Relaxed structures from a DFT study of an adlayer of CH3 on Mo(321)

They can include metastable forms and reference structures, such as a clean host or a free molecule. Learned potentials proposed many of the starting structures, and made any amorphous part.

A slab (C11H33Mo66), relaxed in rev-vdW-DF2 with the first 30 atoms held:
110
Lattice="9.9571 0 0 -1.9914 11.1768 0 0 0 25" pbc="T T F"
Mo 0 0 6
Mo 7.966 1.863 6
Mo 5.974 3.726 6
Mo 3.983 5.588 6
Mo 1.991 7.451 6
Mo 0 9.314 6
Mo 2.987 0.532 6.841
Mo 0.996 2.395 6.841
Mo 8.961 4.258 6.841
Mo 6.97 6.121 6.841
Mo 4.978 7.983 6.841
Mo 2.987 9.846 6.841
Mo 5.974 1.065 7.683
Mo 3.983 2.927 7.683
Mo 1.991 4.79 7.683
Mo 0 6.653 7.683
Mo 7.966 8.516 7.683
Mo 5.974 10.379 7.683
Mo 8.961 1.597 8.525
Mo 6.97 3.46 8.525
Mo 4.978 5.322 8.525
Mo 2.987 7.185 8.525
Mo 0.996 9.048 8.525
Mo -0.996 10.911 8.525
Mo 3.983 0.266 9.366
Mo 1.991 2.129 9.366
Mo 0 3.992 9.366
Mo 7.966 5.854 9.366
Mo 5.974 7.717 9.366
Mo 3.983 9.58 9.366
Mo 7.001 0.802 10.225
Mo 5 2.658 10.208
Mo 2.992 4.551 10.212
Mo 1.002 6.409 10.235
Mo -0.986 8.261 10.239
Mo 6.983 10.126 10.223
Mo 6.008 5.044 11.02
Mo 0.018 1.32 11.071
Mo 7.995 3.174 11.076
Mo 4.008 6.926 11.05
Mo 2.034 8.759 11.079
Mo 0.023 10.632 11.051
Mo 3.007 1.894 11.827
Mo 0.997 3.736 11.867
Mo -0.995 5.602 11.914
Mo 6.997 7.457 11.866
Mo 5.028 9.322 11.921
Mo 3.003 11.164 11.861
Mo 5.933 2.324 12.724
Mo 3.986 4.194 12.681
Mo 7.956 0.465 12.846
Mo 1.988 6.016 12.813
Mo 0.05 7.908 12.806
Mo 7.968 9.728 12.845
Mo 1.002 1.16 13.439
Mo 4.966 6.636 13.396
Mo 1.023 10.489 13.397
Mo 6.938 4.815 13.471
Mo 8.891 3.003 13.571
Mo 2.981 8.554 13.559
Mo 3.968 1.615 14.289
Mo 1.95 3.424 14.323
Mo -0.086 5.262 14.396
Mo 7.823 7.092 14.429
Mo 5.921 8.972 14.408
Mo 3.893 10.819 14.416
H -1.25 10.166 14.655
H 0.319 7.993 14.933
C 1.072 8.833 14.916
H 8.475 0.412 14.981
C 9.183 1.286 14.986
H 2.374 6.039 15.041
C 3.244 6.76 14.984
H 4.121 6.076 15.205
C 7.944 9.47 15.195
H 0.226 0.841 15.31
C 7.268 3.466 15.319
H 6.41 4.2 15.415
H 0.572 9.709 15.404
H 6.801 2.484 15.494
H -1.328 8.723 15.64
H 1.827 8.534 15.659
H 8.91 1.86 15.884
H 4.731 3.052 15.916
C 3.631 3.208 15.94
H 3.54 4.31 15.929
H 3.169 7.365 15.905
H 7.677 10.11 16.053
C 4.5 0.36 16.177
H 3.432 0.696 16.213
H 7.902 3.714 16.183
C 0.808 3.899 16.234
C 6.324 7.263 16.208
C -0.829 6.415 16.304
H 5.286 7.645 16.26
C 4.994 10.185 16.305
H 1.048 2.822 16.378
H 6.202 6.179 16.362
H 0.267 6.254 16.432
H -0.254 3.958 16.511
H 5.948 9.684 16.546
H 2.428 10.482 16.477
H 7.149 0.047 16.649
H -0.95 7.411 16.751
H 3.263 2.844 16.911
H 5.031 0.907 16.972
H 1.381 4.466 16.985
H 8.609 5.716 16.977
H 4.259 9.711 16.972
H 6.853 7.685 17.079

A slab (C11H33Mo66), relaxed in rev-vdW-DF2 with the first 30 atoms held:
110
Lattice="9.9571 0 0 -1.9914 11.1768 0 0 0 25" pbc="T T F"
Mo 0 0 6
Mo 7.966 1.863 6
Mo 5.974 3.726 6
Mo 3.983 5.588 6
Mo 1.991 7.451 6
Mo 0 9.314 6
Mo 2.987 0.532 6.841
Mo 0.996 2.395 6.841
Mo 8.961 4.258 6.841
Mo 6.97 6.121 6.841
Mo 4.978 7.983 6.841
Mo 2.987 9.846 6.841
Mo 5.974 1.065 7.683
Mo 3.983 2.927 7.683
Mo 1.991 4.79 7.683
Mo 0 6.653 7.683
Mo 7.966 8.516 7.683
Mo 5.974 10.379 7.683
Mo 8.961 1.597 8.525
Mo 6.97 3.46 8.525
Mo 4.978 5.322 8.525
Mo 2.987 7.185 8.525
Mo 0.996 9.048 8.525
Mo -0.996 10.911 8.525
Mo 3.983 0.266 9.366
Mo 1.991 2.129 9.366
Mo 0 3.992 9.366
Mo 7.966 5.854 9.366
Mo 5.974 7.717 9.366
Mo 3.983 9.58 9.366
Mo 7.001 0.802 10.225
Mo 5 2.658 10.208
Mo 2.992 4.55 10.212
Mo 1.002 6.409 10.235
Mo -0.986 8.26 10.238
Mo 6.983 10.126 10.223
Mo 6.008 5.044 11.02
Mo 0.018 1.32 11.072
Mo 7.995 3.174 11.076
Mo 4.008 6.926 11.05
Mo 2.034 8.76 11.079
Mo 0.023 10.632 11.051
Mo 3.007 1.894 11.827
Mo 0.997 3.736 11.867
Mo -0.995 5.602 11.914
Mo 6.998 7.457 11.866
Mo 5.029 9.322 11.92
Mo 3.004 11.164 11.861
Mo 5.933 2.324 12.724
Mo 3.986 4.194 12.681
Mo 7.956 0.466 12.845
Mo 1.988 6.016 12.812
Mo 0.051 7.909 12.806
Mo 7.969 9.729 12.845
Mo 1.003 1.159 13.439
Mo 4.967 6.637 13.397
Mo 1.023 10.491 13.397
Mo 6.94 4.815 13.472
Mo 8.893 3.003 13.572
Mo 2.981 8.555 13.558
Mo 3.968 1.615 14.289
Mo 1.952 3.425 14.323
Mo -0.083 5.264 14.394
Mo 7.825 7.093 14.43
Mo 5.922 8.973 14.407
Mo 3.894 10.819 14.416
H -1.25 10.168 14.653
H 0.316 7.994 14.927
C 1.074 8.831 14.914
H 8.479 0.414 14.987
C 9.188 1.287 14.99
H 2.378 6.044 15.048
C 3.248 6.763 14.988
H 4.125 6.08 15.21
C 7.945 9.47 15.194
H 0.23 0.841 15.313
C 7.271 3.466 15.32
H 6.411 4.198 15.416
H 0.572 9.71 15.396
H 6.807 2.484 15.497
H -1.328 8.723 15.637
H 1.817 8.528 15.666
H 8.916 1.863 15.887
H 4.733 3.052 15.915
C 3.634 3.21 15.94
H 3.545 4.312 15.926
H 3.177 7.374 15.906
H 7.679 10.11 16.052
C 4.502 0.361 16.177
H 3.433 0.698 16.215
H 7.905 3.717 16.184
C 0.812 3.903 16.235
C 6.329 7.264 16.206
C -0.824 6.423 16.303
H 5.291 7.647 16.258
C 4.996 10.186 16.305
H 1.052 2.825 16.378
H 6.203 6.18 16.363
H 0.272 6.258 16.425
H -0.249 3.962 16.512
H 5.951 9.687 16.547
H 2.429 10.483 16.477
H 7.148 0.048 16.65
H -0.939 7.418 16.752
H 3.265 2.848 16.911
H 5.033 0.907 16.973
H 1.386 4.469 16.985
H 8.616 5.723 16.977
H 4.261 9.711 16.971
H 6.858 7.686 17.076

A slab (C11H33Mo66), relaxed in rev-vdW-DF2 with the first 30 atoms held:
110
Lattice="9.9571 0 0 -1.9914 11.1768 0 0 0 25" pbc="T T F"
Mo 0 0 6
Mo 7.966 1.863 6
Mo 5.974 3.726 6
Mo 3.983 5.588 6
Mo 1.991 7.451 6
Mo 0 9.314 6
Mo 2.987 0.532 6.841
Mo 0.996 2.395 6.841
Mo 8.961 4.258 6.841
Mo 6.97 6.121 6.841
Mo 4.978 7.983 6.841
Mo 2.987 9.846 6.841
Mo 5.974 1.065 7.683
Mo 3.983 2.927 7.683
Mo 1.991 4.79 7.683
Mo 0 6.653 7.683
Mo 7.966 8.516 7.683
Mo 5.974 10.379 7.683
Mo 8.961 1.597 8.525
Mo 6.97 3.46 8.525
Mo 4.978 5.322 8.525
Mo 2.987 7.185 8.525
Mo 0.996 9.048 8.525
Mo -0.996 10.911 8.525
Mo 3.983 0.266 9.366
Mo 1.991 2.129 9.366
Mo 0 3.992 9.366
Mo 7.966 5.854 9.366
Mo 5.974 7.717 9.366
Mo 3.983 9.58 9.366
Mo 7.002 0.802 10.226
Mo 5.001 2.659 10.208
Mo 2.993 4.551 10.212
Mo 1.003 6.409 10.235
Mo -0.986 8.261 10.238
Mo 6.983 10.126 10.223
Mo 6.008 5.045 11.02
Mo 0.019 1.321 11.072
Mo 7.996 3.174 11.076
Mo 4.009 6.926 11.051
Mo 2.035 8.76 11.079
Mo 0.023 10.632 11.051
Mo 3.008 1.895 11.827
Mo 0.998 3.737 11.867
Mo -0.995 5.603 11.914
Mo 6.998 7.457 11.867
Mo 5.029 9.323 11.921
Mo 3.004 11.164 11.861
Mo 5.934 2.325 12.724
Mo 3.987 4.197 12.682
Mo 7.957 0.467 12.845
Mo 1.989 6.018 12.81
Mo 0.052 7.91 12.805
Mo 7.969 9.73 12.845
Mo 1.004 1.161 13.439
Mo 4.967 6.637 13.398
Mo 1.025 10.49 13.397
Mo 6.941 4.816 13.472
Mo 8.894 3.004 13.572
Mo 2.983 8.554 13.559
Mo 3.97 1.616 14.288
Mo 1.954 3.427 14.322
Mo -0.081 5.264 14.394
Mo 7.826 7.094 14.431
Mo 5.924 8.975 14.408
Mo 3.895 10.82 14.415
H -1.248 10.17 14.653
H 0.312 7.997 14.925
C 1.072 8.832 14.913
H 8.482 0.418 14.989
C 9.191 1.291 14.992
C 3.258 6.771 15.001
H 2.389 6.056 15.071
H 4.136 6.087 15.218
C 7.946 9.474 15.194
H 0.234 0.845 15.313
C 7.277 3.471 15.323
H 6.418 4.204 15.418
H 0.574 9.709 15.4
H 6.813 2.489 15.502
H -1.327 8.727 15.639
H 1.818 8.523 15.661
H 8.922 1.868 15.889
H 4.738 3.055 15.909
C 3.638 3.213 15.936
H 3.549 4.315 15.923
H 3.199 7.391 15.914
H 7.679 10.116 16.051
C 4.501 0.362 16.176
H 3.433 0.699 16.213
H 7.912 3.723 16.184
C 0.817 3.906 16.235
C 6.339 7.266 16.213
C -0.816 6.425 16.302
H 5.303 7.654 16.266
C 4.997 10.19 16.305
H 1.056 2.829 16.382
H 6.211 6.183 16.373
H 0.28 6.261 16.423
H -0.244 3.968 16.514
H 5.952 9.692 16.548
H 2.428 10.483 16.474
H 7.149 0.053 16.647
H -0.931 7.422 16.747
H 3.272 2.851 16.909
H 5.032 0.907 16.972
H 1.392 4.474 16.984
H 8.625 5.728 16.98
H 4.262 9.716 16.972
H 6.872 7.69 17.08

A slab (C11H33Mo66), relaxed in rev-vdW-DF2 with the first 30 atoms held:
110
Lattice="9.9571 0 0 -1.9914 11.1768 0 0 0 25" pbc="T T F"
Mo 0 0 6
Mo 7.966 1.863 6
Mo 5.974 3.726 6
Mo 3.983 5.588 6
Mo 1.991 7.451 6
Mo 0 9.314 6
Mo 2.987 0.532 6.841
Mo 0.996 2.395 6.841
Mo 8.961 4.258 6.841
Mo 6.97 6.121 6.841
Mo 4.978 7.983 6.841
Mo 2.987 9.846 6.841
Mo 5.974 1.065 7.683
Mo 3.983 2.927 7.683
Mo 1.991 4.79 7.683
Mo 0 6.653 7.683
Mo 7.966 8.516 7.683
Mo 5.974 10.379 7.683
Mo 8.961 1.597 8.525
Mo 6.97 3.46 8.525
Mo 4.978 5.322 8.525
Mo 2.987 7.185 8.525
Mo 0.996 9.048 8.525
Mo -0.996 10.911 8.525
Mo 3.983 0.266 9.366
Mo 1.991 2.129 9.366
Mo 0 3.992 9.366
Mo 7.966 5.854 9.366
Mo 5.974 7.717 9.366
Mo 3.983 9.58 9.366
Mo 7.001 0.802 10.226
Mo 5.001 2.659 10.208
Mo 2.992 4.551 10.212
Mo 1.003 6.409 10.235
Mo -0.986 8.261 10.239
Mo 6.983 10.126 10.223
Mo 6.008 5.044 11.02
Mo 0.019 1.32 11.072
Mo 7.996 3.174 11.077
Mo 4.009 6.926 11.051
Mo 2.035 8.759 11.079
Mo 0.023 10.632 11.051
Mo 3.008 1.894 11.827
Mo 0.998 3.737 11.867
Mo -0.994 5.602 11.914
Mo 6.998 7.458 11.867
Mo 5.029 9.323 11.921
Mo 3.004 11.164 11.861
Mo 5.934 2.325 12.724
Mo 3.987 4.195 12.682
Mo 7.957 0.466 12.845
Mo 1.988 6.017 12.812
Mo 0.052 7.91 12.806
Mo 7.969 9.73 12.845
Mo 1.004 1.16 13.439
Mo 4.967 6.636 13.397
Mo 1.025 10.49 13.396
Mo 6.941 4.816 13.472
Mo 8.893 3.003 13.572
Mo 2.983 8.555 13.559
Mo 3.969 1.615 14.289
Mo 1.953 3.426 14.323
Mo -0.082 5.263 14.395
Mo 7.826 7.093 14.431
Mo 5.924 8.974 14.409
Mo 3.894 10.821 14.415
H -1.248 10.167 14.653
H 0.314 7.995 14.927
C 1.072 8.832 14.913
H 8.482 0.417 14.989
C 9.191 1.288 14.991
C 3.253 6.767 14.992
H 2.383 6.049 15.056
H 4.131 6.084 15.212
C 7.946 9.472 15.194
H 0.233 0.843 15.314
C 7.276 3.466 15.321
H 6.418 4.201 15.416
H 0.573 9.709 15.4
H 6.81 2.485 15.495
H -1.328 8.724 15.639
H 1.821 8.527 15.66
H 8.921 1.868 15.886
H 4.737 3.055 15.912
C 3.637 3.212 15.937
H 3.548 4.314 15.923
H 3.186 7.38 15.909
H 7.681 10.113 16.052
C 4.501 0.361 16.177
H 3.433 0.698 16.215
H 7.911 3.716 16.184
C 0.816 3.904 16.236
C 6.335 7.268 16.211
C -0.822 6.422 16.304
H 5.3 7.659 16.262
C 4.997 10.191 16.304
H 1.055 2.826 16.383
H 6.205 6.185 16.369
H 0.274 6.255 16.425
H -0.246 3.965 16.514
H 5.952 9.693 16.545
H 2.43 10.483 16.477
H 7.15 0.054 16.646
H -0.935 7.418 16.752
H 3.269 2.851 16.91
H 5.034 0.909 16.972
H 1.39 4.472 16.985
H 8.616 5.725 16.98
H 4.263 9.718 16.973
H 6.866 7.689 17.08

A slab (C12H36Mo66), relaxed in rev-vdW-DF2 with the first 30 atoms held:
114
Lattice="9.9571 0 0 -1.9914 11.1768 0 0 0 25" pbc="T T F"
Mo 0 0 6
Mo 7.966 1.863 6
Mo 5.974 3.726 6
Mo 3.983 5.588 6
Mo 1.991 7.451 6
Mo 0 9.314 6
Mo 2.987 0.532 6.841
Mo 0.996 2.395 6.841
Mo 8.961 4.258 6.841
Mo 6.97 6.121 6.841
Mo 4.978 7.983 6.841
Mo 2.987 9.846 6.841
Mo 5.974 1.065 7.683
Mo 3.983 2.927 7.683
Mo 1.991 4.79 7.683
Mo 0 6.653 7.683
Mo 7.966 8.516 7.683
Mo 5.974 10.379 7.683
Mo 8.961 1.597 8.525
Mo 6.97 3.46 8.525
Mo 4.978 5.322 8.525
Mo 2.987 7.185 8.525
Mo 0.996 9.048 8.525
Mo -0.996 10.911 8.525
Mo 3.983 0.266 9.366
Mo 1.991 2.129 9.366
Mo 0 3.992 9.366
Mo 7.966 5.854 9.366
Mo 5.974 7.717 9.366
Mo 3.983 9.58 9.366
Mo 6.981 0.811 10.226
Mo 4.995 2.659 10.194
Mo 3.003 4.537 10.22
Mo 1.006 6.4 10.227
Mo -0.979 8.248 10.193
Mo 6.986 10.126 10.219
Mo 0.033 1.329 11.054
Mo 7.985 3.18 11.094
Mo 6.014 5.031 11.053
Mo 4.016 6.917 11.054
Mo 2.012 8.769 11.094
Mo 0.04 10.62 11.053
Mo 1.016 3.723 11.84
Mo 4.998 9.311 11.841
Mo 3.038 1.864 11.873
Mo 8.961 5.575 11.921
Mo 7.022 7.452 11.872
Mo 2.986 11.164 11.921
Mo 4.011 4.184 12.693
Mo 7.994 9.772 12.693
Mo 7.976 0.398 12.787
Mo 5.981 2.324 12.777
Mo 2.002 5.987 12.788
Mo 0.007 7.912 12.777
Mo 0.962 1.104 13.419
Mo 4.946 6.693 13.419
Mo 8.923 2.967 13.546
Mo 2.948 8.554 13.545
Mo 6.944 4.928 13.643
Mo 0.97 10.518 13.645
Mo 1.887 3.413 14.303
Mo 5.871 9.001 14.302
Mo 3.887 1.608 14.39
Mo -0.039 5.231 14.388
Mo 7.869 7.195 14.39
Mo 3.944 10.819 14.388
H 6.399 2.06 14.655
H 0.398 7.66 14.655
C 7.06 3.016 14.795
C 1.083 8.602 14.791
H 8.314 0.473 14.988
C 9.178 1.205 14.984
H 6.246 3.773 15.031
H 2.342 6.062 14.991
C 3.207 6.792 14.985
H 0.289 9.372 15.05
H 0.093 0.54 15.233
H 4.078 6.125 15.231
H 7.401 2.808 15.821
H 3.1 4.375 15.835
H 1.434 8.376 15.809
H 7.085 9.964 15.834
C 2.633 0.092 15.859
H 9.039 1.801 15.899
C 3.576 3.371 15.937
H 4.643 3.631 15.944
C 6.614 5.678 15.854
H 3.072 7.389 15.899
C 7.561 8.959 15.937
H -1.329 9.218 15.943
H 5.558 5.568 16.137
H -0.415 11.156 16.14
C 0.672 3.791 16.212
H 6.859 6.691 16.249
C 4.658 9.382 16.212
C 5.502 0.816 16.281
H 2.875 1.106 16.253
H 0.978 2.728 16.336
C -0.473 6.403 16.282
H 4.966 8.32 16.337
H -0.41 3.778 16.42
H 3.575 9.368 16.419
H 6.574 0.915 16.541
H 5.096 1.815 16.491
H 7.193 4.983 16.482
H 0.6 6.497 16.537
H -0.874 7.404 16.495
H 1.222 10.576 16.488
H 3.29 3.03 16.948
H 7.275 8.619 16.947
H 5.04 0.143 17.015
H 1.169 4.372 17.003
H -0.935 5.73 17.016
H 5.153 9.965 17.002

A slab (C12H36Mo66), relaxed in rev-vdW-DF2 with the first 30 atoms held:
114
Lattice="9.9571 0 0 -1.9914 11.1768 0 0 0 25" pbc="T T F"
Mo 0 0 6
Mo 7.966 1.863 6
Mo 5.974 3.726 6
Mo 3.983 5.588 6
Mo 1.991 7.451 6
Mo 0 9.314 6
Mo 2.987 0.532 6.841
Mo 0.996 2.395 6.841
Mo 8.961 4.258 6.841
Mo 6.97 6.121 6.841
Mo 4.978 7.983 6.841
Mo 2.987 9.846 6.841
Mo 5.974 1.065 7.683
Mo 3.983 2.927 7.683
Mo 1.991 4.79 7.683
Mo 0 6.653 7.683
Mo 7.966 8.516 7.683
Mo 5.974 10.379 7.683
Mo 8.961 1.597 8.525
Mo 6.97 3.46 8.525
Mo 4.978 5.322 8.525
Mo 2.987 7.185 8.525
Mo 0.996 9.048 8.525
Mo -0.996 10.911 8.525
Mo 3.983 0.266 9.366
Mo 1.991 2.129 9.366
Mo 0 3.992 9.366
Mo 7.966 5.854 9.366
Mo 5.974 7.717 9.366
Mo 3.983 9.58 9.366
Mo 6.986 0.815 10.217
Mo 4.986 2.673 10.211
Mo 3.003 4.541 10.217
Mo 1.004 6.399 10.211
Mo -0.98 8.266 10.217
Mo 6.978 10.124 10.211
Mo 0.036 1.306 11.045
Mo 7.992 3.175 11.049
Mo 6.01 5.032 11.045
Mo 4.009 6.9 11.049
Mo 2.027 8.757 11.046
Mo 0.026 10.626 11.049
Mo 4.988 0.004 11.869
Mo 3.025 1.898 11.903
Mo 1.005 3.73 11.869
Mo -0.958 5.623 11.903
Mo 6.979 7.456 11.869
Mo 5.016 9.349 11.903
Mo 8.004 0.457 12.8
Mo 5.986 2.267 12.819
Mo 4.021 4.183 12.8
Mo 2.003 5.992 12.819
Mo 0.038 7.909 12.8
Mo 7.977 9.718 12.82
Mo 0.987 1.077 13.445
Mo 8.982 3.009 13.407
Mo 6.962 4.803 13.445
Mo 4.999 6.735 13.407
Mo 2.978 8.528 13.445
Mo 1.016 10.461 13.407
Mo 3.905 1.551 14.405
Mo 1.879 3.38 14.433
Mo -0.078 5.277 14.405
Mo 7.852 7.106 14.433
Mo 5.896 9.001 14.405
Mo 3.87 10.832 14.433
H 6.766 2.722 14.651
H 2.783 6.449 14.651
H -1.199 10.171 14.651
C 9.055 1.261 14.814
C 5.072 4.986 14.814
C 1.088 8.712 14.814
H 8.341 0.379 14.86
H 4.358 4.104 14.859
H 0.373 7.831 14.858
C 5.977 2.043 15.176
C 1.994 5.769 15.176
C 7.968 9.494 15.175
H 0.034 0.891 15.332
H 6.007 4.616 15.333
H 2.022 8.341 15.334
H 8.631 1.986 15.534
H 4.647 5.71 15.534
H 0.663 9.437 15.534
H 6.632 1.293 15.663
H 2.649 5.019 15.662
H -1.335 8.744 15.663
H 5.669 2.698 16.008
H 1.686 6.423 16.009
H 7.66 10.15 16.007
C 0.304 3.669 16.216
C 6.274 7.396 16.215
C 2.296 11.118 16.216
H 3.201 0.145 16.282
C 2.986 2.705 16.337
H 9.174 3.871 16.282
C -0.999 6.43 16.337
H 5.186 7.592 16.284
C 4.978 10.156 16.337
H 0.387 2.591 16.391
H 6.362 6.318 16.387
H 2.378 10.041 16.392
H 3.959 2.205 16.494
H -0.026 5.931 16.494
H 5.95 9.657 16.494
H 3.161 3.675 16.832
H -0.825 7.4 16.833
H 5.152 11.126 16.832
H 2.281 2.136 16.959
H 8.254 5.86 16.958
H 4.274 9.587 16.959
H 4.783 0.452 17.057
H 0.799 4.179 17.057
H 6.767 7.906 17.058

A slab (C12H36Mo66), relaxed in rev-vdW-DF2 with the first 30 atoms held:
114
Lattice="9.9571 0 0 -1.9914 11.1768 0 0 0 25" pbc="T T F"
Mo 0 0 6
Mo 7.966 1.863 6
Mo 5.974 3.726 6
Mo 3.983 5.588 6
Mo 1.991 7.451 6
Mo 0 9.314 6
Mo 2.987 0.532 6.841
Mo 0.996 2.395 6.841
Mo 8.961 4.258 6.841
Mo 6.97 6.121 6.841
Mo 4.978 7.983 6.841
Mo 2.987 9.846 6.841
Mo 5.974 1.065 7.683
Mo 3.983 2.927 7.683
Mo 1.991 4.79 7.683
Mo 0 6.653 7.683
Mo 7.966 8.516 7.683
Mo 5.974 10.379 7.683
Mo 8.961 1.597 8.525
Mo 6.97 3.46 8.525
Mo 4.978 5.322 8.525
Mo 2.987 7.185 8.525
Mo 0.996 9.048 8.525
Mo -0.996 10.911 8.525
Mo 3.983 0.266 9.366
Mo 1.991 2.129 9.366
Mo 0 3.992 9.366
Mo 7.966 5.854 9.366
Mo 5.974 7.717 9.366
Mo 3.983 9.58 9.366
Mo 6.986 0.797 10.194
Mo 4.994 2.675 10.22
Mo 2.998 4.537 10.227
Mo 1.012 6.385 10.194
Mo -0.98 8.263 10.22
Mo 6.981 10.126 10.226
Mo 0.02 1.317 11.094
Mo 8.006 3.168 11.053
Mo 6.007 5.055 11.054
Mo 4.002 6.905 11.094
Mo 2.031 8.757 11.053
Mo 0.033 10.643 11.054
Mo 3.007 1.86 11.841
Mo 6.989 7.448 11.84
Mo 5.03 0.001 11.873
Mo 0.995 3.712 11.921
Mo -0.945 5.59 11.872
Mo 4.978 9.301 11.921
Mo 6.002 2.321 12.692
Mo 0.028 7.909 12.692
Mo 7.972 0.461 12.777
Mo 3.993 4.123 12.787
Mo 1.998 6.049 12.778
Mo 7.976 9.711 12.787
Mo 6.936 4.83 13.419
Mo 0.962 10.418 13.42
Mo 0.956 1.103 13.545
Mo 4.939 6.692 13.546
Mo 8.934 3.066 13.644
Mo 2.96 8.655 13.644
Mo 3.878 1.55 14.303
Mo 7.861 7.138 14.303
Mo 1.952 3.368 14.389
Mo -0.097 5.333 14.39
Mo 5.935 8.957 14.389
Mo 3.885 10.922 14.39
H 8.376 0.202 14.654
H 2.403 5.791 14.655
C 9.05 1.152 14.792
C 3.076 6.741 14.793
H 8.244 1.915 15.037
H 4.331 4.199 14.989
C 5.196 4.931 14.984
H 2.269 7.503 15.037
H -1.643 9.787 14.988
C -0.779 10.518 14.984
H 6.067 4.265 15.233
H 0.092 9.852 15.232
H 9.393 0.935 15.815
H 5.09 2.511 15.838
H 3.419 6.526 15.817
H -0.884 8.099 15.838
C 5.566 1.507 15.939
H 6.633 1.768 15.948
C 8.606 3.815 15.857
H 5.057 5.526 15.899
C -0.407 7.095 15.938
H 0.66 7.357 15.945
C 2.631 9.405 15.856
H -0.917 11.113 15.9
H 7.549 3.704 16.139
H 1.574 9.296 16.139
C 2.662 1.929 16.212
C 6.646 7.518 16.213
H 2.969 0.866 16.336
C 1.518 4.541 16.282
H 8.85 4.828 16.253
H 6.953 6.455 16.336
C 5.501 10.129 16.282
H 2.877 10.418 16.25
H 1.58 1.915 16.42
H 5.564 7.504 16.42
H 9.185 3.12 16.485
H 2.591 4.635 16.539
H 1.117 5.543 16.494
H 3.209 8.71 16.484
H 6.574 10.223 16.541
H 5.1 11.131 16.492
H 5.28 1.165 16.949
H -0.691 6.753 16.948
H 3.158 2.51 17.004
H 1.056 3.869 17.017
H 7.142 8.099 17.004
H 5.037 9.458 17.017

A slab (C12H36Mo66), relaxed in rev-vdW-DF2 with the first 30 atoms held:
114
Lattice="9.9571 0 0 -1.9914 11.1768 0 0 0 25" pbc="T T F"
Mo 0 0 6
Mo 7.966 1.863 6
Mo 5.974 3.726 6
Mo 3.983 5.588 6
Mo 1.991 7.451 6
Mo 0 9.314 6
Mo 2.987 0.532 6.841
Mo 0.996 2.395 6.841
Mo 8.961 4.258 6.841
Mo 6.97 6.121 6.841
Mo 4.978 7.983 6.841
Mo 2.987 9.846 6.841
Mo 5.974 1.065 7.683
Mo 3.983 2.927 7.683
Mo 1.991 4.79 7.683
Mo 0 6.653 7.683
Mo 7.966 8.516 7.683
Mo 5.974 10.379 7.683
Mo 8.961 1.597 8.525
Mo 6.97 3.46 8.525
Mo 4.978 5.322 8.525
Mo 2.987 7.185 8.525
Mo 0.996 9.048 8.525
Mo -0.996 10.911 8.525
Mo 3.983 0.266 9.366
Mo 1.991 2.129 9.366
Mo 0 3.992 9.366
Mo 7.966 5.854 9.366
Mo 5.974 7.717 9.366
Mo 3.983 9.58 9.366
Mo 6.984 0.819 10.214
Mo 4.982 2.672 10.215
Mo 3.003 4.535 10.224
Mo 1.011 6.393 10.211
Mo -0.981 8.268 10.214
Mo 6.971 10.127 10.202
Mo 7.991 3.184 11.037
Mo 6.01 5.038 11.045
Mo 4.015 6.9 11.043
Mo 2.03 8.758 11.034
Mo 0.039 1.292 11.085
Mo 0.02 10.631 11.063
Mo 4.986 0.01 11.874
Mo 2.999 1.888 11.929
Mo 1.012 3.712 11.88
Mo -0.937 5.625 11.873
Mo 6.988 7.466 11.858
Mo 5.024 9.36 11.889
Mo 7.989 0.478 12.791
Mo 5.98 2.28 12.809
Mo 4.032 4.181 12.8
Mo 2.014 5.989 12.823
Mo 0.029 7.909 12.797
Mo 7.975 9.751 12.816
Mo 8.978 3.054 13.38
Mo 6.979 4.862 13.446
Mo 4.998 6.757 13.405
Mo 3.012 8.524 13.421
Mo 1.054 10.431 13.396
Mo 0.916 0.997 13.59
Mo 3.872 1.546 14.4
Mo 1.852 3.365 14.448
Mo -0.039 5.279 14.414
Mo 7.872 7.072 14.389
Mo 5.856 9.065 14.383
Mo 3.852 10.873 14.427
H 6.678 2.776 14.645
H 2.822 6.402 14.633
H 0.414 7.825 14.838
C 1.154 8.686 14.797
H 8.168 0.572 14.863
C 8.952 1.396 14.857
H 4.39 4.159 14.895
C 5.102 5.035 14.853
C -1.581 10.168 15.021
C 5.915 2.076 15.172
C 2.037 5.721 15.163
H 8.45 2.287 15.31
H 2.09 8.274 15.287
H -0.876 11.016 15.34
H 6.038 4.665 15.367
H -1.045 9.305 15.427
H 2.695 4.953 15.623
H 4.687 5.773 15.568
H 0.786 9.398 15.553
H 9.655 1.101 15.65
H 6.592 1.373 15.691
H 7.504 10.32 15.679
H 5.56 2.735 15.98
H 1.767 6.361 16.019
C 6.439 7.583 16.139
H 5.344 7.777 16.184
C 2.328 11.076 16.242
H 3.23 0.074 16.318
C 0.284 3.768 16.261
H 6.496 6.501 16.33
C -0.925 6.551 16.294
C 2.944 2.667 16.358
H 9.164 4.007 16.351
H 2.45 10.004 16.437
C 5.051 10.173 16.366
H 3.885 2.117 16.53
H 0.329 2.691 16.451
H 0.082 6.173 16.523
H -0.869 7.61 16.606
H 6.087 9.931 16.65
H 6.929 0.01 16.779
H 3.15 3.626 16.863
H 2.203 2.124 16.96
H 8.365 6.026 16.992
H 6.906 8.092 16.997
H 4.409 9.515 16.968
H 4.799 0.439 17.074
H 0.818 4.274 17.08
